Relaxed point defects in TiGe3O8 (P21/c)

Each is one defect in a periodic cell, named by the atoms that it adds and removes. Nearby atoms may have rearranged, and its site needn't be the most stable one. Unless it was free, the lattice is the bulk crystal's, which may come from another functional.

One interstitial Cu atom (CuGe24O64Ti8, charge +3, atomic moments summing to 1.9 μB), loosely relaxed in r2SCAN:
97
Lattice="5.315 -8.9141 -0.008 -5.315 -8.9141 0.008 -4.3142 0 -9.7141" pbc="T T T"
Ti -4.276 -13.4 -9.705
Ge -6.846 -11.149 -9.658
Ti -4.239 -4.817 -9.653
O -3.217 -7.39 -8.996
O -5.737 -3.48 -9.031
O -3.163 -16.356 -8.946
O -5.807 -12.502 -8.947
O -3.147 -11.987 -8.95
O -5.892 -8.002 -8.936
O -0.603 -8.015 -8.898
O -3.015 -3.177 -8.872
O -1.709 -14.623 -8.065
O -1.702 -10.252 -8.064
O 0.957 -9.849 -8.142
O -1.731 -5.747 -8.052
O -4.379 -14.249 -7.971
O -6.99 -10.239 -8.012
O -4.369 -9.755 -8.014
O -4.422 -5.332 -7.92
Ge -5.879 -13.352 -7.261
Ge -0.59 -13.283 -7.266
Ge -3.216 -11.099 -7.288
Ge -5.881 -8.862 -7.262
Ge -0.576 -8.935 -7.264
Ge -3.184 -15.523 -7.238
Ge -3.163 -6.692 -7.24
Ge -3.108 -2.203 -7.183
O -4.731 -11.997 -6.582
O -2.078 -8.033 -6.551
O 0.615 -7.593 -6.591
O -4.711 -7.549 -6.573
O -4.702 -3.058 -6.596
O -2.084 -12.428 -6.537
O -7.391 -7.971 -6.546
O -2.053 -3.555 -6.498
O -3.261 -14.682 -5.591
O -0.649 -14.158 -5.613
O -3.273 -10.236 -5.625
O 2.034 -10.192 -5.627
O -0.66 -9.755 -5.612
O -5.981 -9.71 -5.595
O -3.246 -5.805 -5.605
O -0.649 -5.294 -5.617
Ge -2.171 -17.769 -4.873
Ge -2.151 -13.339 -4.855
Ti -4.809 -11.101 -4.875
Ge -2.164 -8.907 -4.861
Ti -4.815 -6.665 -4.853
Ti 0.5 -6.666 -4.861
Ti 0.496 -11.147 -4.839
Ge -2.143 -4.478 -4.842
O -1.067 -16.442 -4.11
O -3.654 -12.492 -4.103
O -1.041 -12.012 -4.091
O -3.666 -8.088 -4.104
O 1.65 -8.039 -4.106
O -1.054 -7.565 -4.125
O -3.647 -3.623 -4.111
O -1.032 -3.141 -4.097
O -2.236 -14.215 -3.166
O -2.23 -9.819 -3.179
O 3.055 -9.779 -3.225
O -2.238 -5.362 -3.161
O 0.398 -14.697 -3.142
O -4.927 -10.275 -3.111
O 0.416 -10.251 -3.133
O 0.385 -5.741 -3.131
Ge -1.149 -15.555 -2.476
Ge -3.736 -13.314 -2.451
Ge -3.723 -8.965 -2.451
Ge 1.565 -8.896 -2.454
Ge -1.131 -6.725 -2.477
Ge -1.205 -2.218 -2.533
Ge -1.098 -11.15 -2.428
Ge -3.747 -4.471 -2.443
O -5.206 -8.002 -1.788
O 0.055 -12.493 -1.7
O -2.611 -11.997 -1.651
O 2.678 -12.009 -1.703
O 0.065 -8 -1.743
O -2.605 -7.626 -1.651
O 2.732 -7.588 -1.673
O 0.046 -3.486 -1.582
O 4.019 -10.16 -0.851
O 1.578 -14.247 -0.779
O -1.167 -10.262 -0.766
O 1.494 -9.747 -0.768
O -1.153 -5.893 -0.769
O 1.606 -5.321 -0.826
O -1.099 -14.858 -0.72
O -3.887 -9.852 -0.679
Ti -0.075 -17.435 -0.064
Ge 2.532 -11.1 -0.057
Ti -0.039 -8.851 -0.01
Ge -2.658 -6.668 0.004
Ge 2.658 -6.668 -0.005
Cu 0.005 -2.21 -0.002

One interstitial Cu atom (CuGe24O64Ti8, charge +2, atomic moments summing to 1 μB), loosely relaxed in r2SCAN:
97
Lattice="5.315 -8.9141 -0.008 -5.315 -8.9141 0.008 -4.3142 0 -9.7141" pbc="T T T"
Ti -4.272 -13.686 -9.654
Cu -4.312 -11.151 -9.703
Ge -1.554 -11.149 -9.666
Ti 0.976 -8.883 -9.716
Ge -6.975 -6.69 -9.696
Ge -1.661 -6.69 -9.703
Ti -4.292 -4.497 -9.69
O -3.198 -16.36 -8.97
O -5.811 -12.473 -8.994
O -3.022 -12.099 -8.861
O -5.902 -8.03 -8.885
O -0.576 -8.029 -8.935
O -3.171 -7.459 -8.935
O -5.82 -3.595 -8.936
O -3.169 -3.083 -8.936
O -4.356 -9.822 -8.053
O -1.731 -14.685 -8.035
O -7.021 -10.271 -8.035
O -1.681 -10.255 -8.004
O 0.94 -9.777 -7.998
O -1.718 -5.757 -8.036
O -4.388 -5.349 -7.958
O -4.421 -14.273 -7.922
Ge -0.578 -13.361 -7.261
Ge -0.574 -8.883 -7.259
Ge -0.607 -4.4 -7.27
Ge -3.22 -2.205 -7.272
Ge -3.173 -15.622 -7.235
Ge -3.136 -11.12 -7.186
Ge -5.882 -8.95 -7.244
Ge -3.196 -6.639 -7.228
O -4.715 -12.001 -6.581
O -4.712 -7.593 -6.558
O 0.597 -7.57 -6.566
O -4.738 -3.099 -6.563
O -2.071 -12.484 -6.492
O -7.394 -8.05 -6.526
O -2.088 -8.003 -6.533
O -2.096 -3.543 -6.519
O -3.251 -14.741 -5.593
O -0.654 -14.221 -5.605
O -3.276 -10.233 -5.586
O -5.976 -9.772 -5.586
O -0.664 -9.728 -5.589
O -3.262 -5.793 -5.578
O -0.652 -5.269 -5.601
O -3.274 -1.343 -5.608
Ti 0.503 -11.121 -4.858
Ge 3.151 -8.928 -4.854
Ge -2.149 -13.405 -4.836
Ti -4.825 -11.173 -4.828
Ge -2.171 -8.888 -4.85
Ti -4.817 -6.689 -4.836
Ti 0.498 -6.689 -4.844
Ge -2.156 -4.452 -4.839
O -1.058 -16.5 -4.107
O -3.656 -12.565 -4.097
O -1.045 -12.06 -4.098
O -3.666 -8.071 -4.08
O 1.648 -8.111 -4.09
O -1.068 -7.552 -4.092
O -3.66 -3.608 -4.091
O -1.047 -3.122 -4.076
O -2.233 -14.291 -3.153
O -2.248 -9.809 -3.192
O 3.091 -9.836 -3.173
O -2.242 -5.33 -3.151
O 0.39 -14.7 -3.126
O -4.897 -10.28 -3.113
O 0.396 -10.293 -3.103
O 0.398 -5.808 -3.125
Ge -1.126 -15.656 -2.457
Ge -1.183 -11.172 -2.501
Ge 1.562 -13.344 -2.44
Ge 1.601 -8.981 -2.422
Ge -3.743 -8.933 -2.425
Ge -1.147 -6.672 -2.45
Ge 1.57 -4.493 -2.433
Ge -1.099 -2.26 -2.412
O 0.1 -8.021 -1.762
O -2.638 -12.037 -1.681
O -5.248 -8.031 -1.718
O 2.711 -7.623 -1.656
O 0.056 -3.602 -1.693
O 0.037 -12.474 -1.633
O 2.702 -12.023 -1.65
O -2.589 -7.609 -1.65
O -1.152 -14.835 -0.75
O 1.581 -14.264 -0.799
O -1.294 -10.199 -0.822
O 1.571 -5.35 -0.758
O -3.813 -9.784 -0.741
O 1.491 -9.82 -0.69
O -1.122 -5.932 -0.714
O -1.15 -1.382 -0.749
Ge -2.765 -11.145 -0.017
Ti -0.051 -8.61 -0.03

One interstitial Cu atom (CuGe48O128Ti16, charge +1), relaxed in r2SCAN:
193
Lattice="1.0008 -8.9141 -9.7221 -1.0008 -8.9141 9.7221 -9.6292 0 -9.7061" pbc="T T T"
O -8.702 -9.782 -17.703
O -7.578 -10.262 -15.331
Ge -6.472 -8.921 -14.574
Ti -9.124 -6.695 -14.562
O -7.979 -12.537 -13.823
O -7.973 -8.102 -13.812
O -5.367 -7.58 -13.817
O -6.527 -9.824 -12.893
O -6.53 -5.372 -12.876
O -9.219 -14.717 -12.839
O -9.212 -10.271 -12.845
O -3.889 -10.277 -12.848
O -9.21 -5.808 -12.844
Ge -8.046 -13.369 -12.154
Ge -5.409 -11.17 -12.145
Ge -8.017 -8.96 -12.138
Ge -2.721 -8.948 -12.144
Ge -5.414 -6.73 -12.146
Ge -8.034 -4.479 -12.135
O -6.914 -12.041 -11.387
O -4.241 -8.051 -11.438
O -6.912 -7.601 -11.383
O -8.072 -14.275 -10.5
O -5.463 -10.319 -10.468
O -2.763 -9.797 -10.468
O -5.466 -5.878 -10.471
O -8.072 -5.338 -10.464
O -8.092 -9.806 -10.444
Ti -9.612 -13.517 -9.723
Ge -6.932 -11.144 -9.705
Ti -4.312 -8.917 -9.708
Ge -6.961 -6.678 -9.707
Ge -1.678 -6.702 -9.72
Ti -9.627 -4.455 -9.702
Ti -4.339 -4.478 -9.722
Ge -6.976 -2.23 -9.713
O -8.489 -16.401 -8.96
O -3.157 -11.966 -8.962
O -5.874 -8.037 -8.951
O -0.561 -8.037 -8.966
O -8.474 -7.477 -8.954
O -3.175 -7.51 -8.962
O -5.882 -3.589 -8.962
O -8.48 -3.047 -8.959
O -5.832 -12.488 -8.939
O -8.345 -12.068 -8.89
O -7.035 -14.69 -8.031
O -4.38 -14.26 -7.986
O -9.72 -14.25 -7.967
O -7.004 -10.245 -8.011
O -1.713 -10.247 -8.033
O -4.389 -9.784 -7.982
O -7.024 -5.786 -8.022
O -1.721 -5.807 -8.031
O -9.699 -5.328 -7.976
O -4.393 -5.332 -7.99
O -7.028 -1.332 -8.03
O -9.632 -9.705 -7.896
Ge -8.519 -15.591 -7.266
Ge -5.884 -13.371 -7.272
Ge -3.216 -11.125 -7.284
Ge -5.899 -8.874 -7.267
Ge -0.6 -8.892 -7.292
Ge -3.222 -6.666 -7.282
Ge -8.526 -6.649 -7.259
Ge -5.912 -4.428 -7.282
Ge -8.532 -2.207 -7.282
Ge -8.408 -11.124 -7.158
O -4.735 -12.023 -6.576
O 0.577 -7.556 -6.588
O -4.741 -7.547 -6.573
O -4.737 -3.097 -6.583
O -7.409 -16.937 -6.532
O -7.371 -12.491 -6.487
O -2.102 -12.481 -6.543
O -7.421 -8.015 -6.526
O -2.104 -8.015 -6.541
O -7.415 -3.554 -6.532
O -8.57 -14.726 -5.6
O -3.26 -14.737 -5.613
O -5.957 -14.216 -5.596
O -3.266 -10.264 -5.615
O -5.967 -9.73 -5.597
O -0.656 -9.729 -5.613
O -8.574 -5.795 -5.595
O -3.262 -5.796 -5.615
O -5.969 -5.268 -5.604
O -0.65 -5.272 -5.604
O -5.969 -0.829 -5.601
O -8.555 -10.267 -5.541
Ti -4.81 -15.624 -4.855
Ge -2.164 -13.383 -4.865
Ti -4.813 -11.147 -4.851
Ti 0.498 -11.133 -4.876
Ge -2.165 -8.909 -4.867
Ge -2.163 -4.455 -4.858
Ti -4.816 -2.231 -4.854
Ge -7.453 -13.397 -4.821
Ge -7.457 -8.893 -4.828
Ti -10.126 -6.675 -4.837
Ti -4.814 -6.659 -4.849
Ge -7.472 -4.447 -4.849
O -3.659 -17.021 -4.1
O -8.973 -12.565 -4.099
O -3.667 -12.564 -4.108
O -6.364 -12.031 -4.083
O -1.056 -12.03 -4.116
O -8.971 -8.083 -4.088
O -3.667 -8.076 -4.116
O -1.057 -7.561 -4.103
O -6.366 -7.545 -4.091
O -3.661 -3.632 -4.104
O -6.366 -3.109 -4.094
O -1.056 -3.113 -4.095
O -2.221 -14.278 -3.176
O -7.52 -9.798 -3.153
O -2.237 -9.812 -3.201
O -7.54 -5.341 -3.166
O -2.224 -5.348 -3.178
O -2.213 -0.904 -3.172
O -4.897 -14.745 -3.128
O -10.2 -10.276 -3.123
O -4.894 -10.265 -3.132
O -4.895 -5.797 -3.123
Ge -1.121 -11.168 -2.472
Ge -1.11 -15.641 -2.446
Ge -3.736 -13.416 -2.437
Ge -6.415 -11.16 -2.419
Ge -9.032 -8.934 -2.416
Ge -3.735 -8.916 -2.449
Ge -6.423 -6.687 -2.419
Ge -1.114 -6.685 -2.443
Ge -3.721 -4.466 -2.424
Ge -1.096 -2.248 -2.421
O 0.097 -8.015 -1.752
O -2.611 -16.507 -1.682
O -5.243 -12.502 -1.717
O 0.056 -12.489 -1.708
O -7.919 -12.041 -1.674
O -2.628 -12.044 -1.702
O -5.246 -8.021 -1.73
O -7.912 -7.585 -1.663
O -2.596 -7.593 -1.681
O -5.242 -3.582 -1.714
O 0.072 -3.588 -1.724
O -2.599 -3.126 -1.675
O -1.161 -14.814 -0.759
O -1.267 -10.227 -0.843
O -3.821 -9.779 -0.781
O -3.76 -5.334 -0.756
O -3.764 -14.253 -0.749
O -6.476 -10.319 -0.739
O -9.081 -9.79 -0.741
O -6.473 -5.862 -0.733
O -1.145 -5.882 -0.746
O -1.154 -1.409 -0.745
Ge -2.812 -11.139 -0.068
Ti -5.355 -8.885 -0.001
Ti 0.003 -8.768 -0.034
Ge -7.968 -6.694 0.016
Ge -2.669 -6.678 -0.005
Ti -5.305 -4.458 0.012
Ge -2.657 -2.23 0.008
Ti -0.005 -0.002 -0.002
Cu -0.357 -11.146 0.559
O -1.663 -12.577 0.725
O -4.162 -7.509 0.75
O -4.225 -11.958 0.758
O -6.883 -8.032 0.78
O -1.558 -8.035 0.774
O -1.553 -3.584 0.757
O -2.708 -10.258 1.655
O -5.384 -9.779 1.725
O -2.712 -5.796 1.682
Ge -1.618 -13.368 2.442
Ge -4.22 -11.113 2.438
Ge -6.909 -8.907 2.447
Ge -4.213 -6.677 2.435
Ge -1.598 -4.44 2.432
Ge -1.597 -8.881 2.454
O -0.402 -12.002 3.111
O -5.737 -7.571 3.139
O -0.431 -7.536 3.143
O -0.428 -3.099 3.129
O -3.099 -12.466 3.184
O -3.103 -8.029 3.183
O -4.263 -10.265 4.109
O -1.655 -9.749 4.11
O -1.656 -5.28 4.11
Ti -0.514 -11.167 4.869
Ge -3.157 -8.926 4.87
O -2.053 -7.575 5.61
O -0.93 -8.045 7.989
